Relaxed crystal structures

Pb4Al6O13 (I-43m), relaxed in r2SCAN:
{"group": "I-43m", "cell": {"a": 9.086}, "sites": [["Pb", "8c", 0.1592, 0.1592, 0.1592], ["Al", "12d", 0.25, 0.5, 0], ["O", "24g", 0.1448, 0.1448, 0.4276], ["O", "2a", 0, 0, 0]]}

Ba4Al6O13 (I-43m), relaxed in r2SCAN:
{"group": "I-43m", "cell": {"a": 9.318}, "sites": [["Ba", "8c", 0.1645, 0.1645, 0.1645], ["Al", "12d", 0.25, 0.5, 0], ["O", "24g", 0.1508, 0.1508, 0.4489], ["O", "2a", 0, 0, 0]]}

Ba4Ga6O13 (I-43m), relaxed in r2SCAN:
{"group": "I-43m", "cell": {"a": 9.523}, "sites": [["Ba", "8c", 0.1597, 0.1597, 0.1597], ["Ga", "12d", 0.25, 0.5, 0], ["O", "24g", 0.1511, 0.1511, 0.433], ["O", "2a", 0, 0, 0]]}

Ba4Al6O13 (I-43m), relaxed in PBEsol:
{"group": "I-43m", "cell": {"a": 9.289}, "sites": [["Ba", "8c", 0.1633, 0.1633, 0.1633], ["Al", "12d", 0.25, 0.5, 0], ["O", "24g", 0.1505, 0.1505, 0.4442], ["O", "2a", 0, 0, 0]]}

Ba4Al6O13 (R32), relaxed in r2SCAN:
{"group": "R32", "cell": {"a": 5.186, "c": 47.581}, "sites": [["Ba", "6c", 0, 0, 0.0468], ["Ba", "6c", 0, 0, 0.1369], ["Al", "6c", 0, 0, 0.3435], ["Al", "6c", 0, 0, 0.4168], ["Al", "6c", 0, 0, 0.7721], ["O", "6c", 0, 0, 0.3801], ["O", "6c", 0, 0, 0.809], ["O", "9d", 0.3522, 0, 0], ["O", "18f", 0.6451, 0.0013, 0.0937]]}
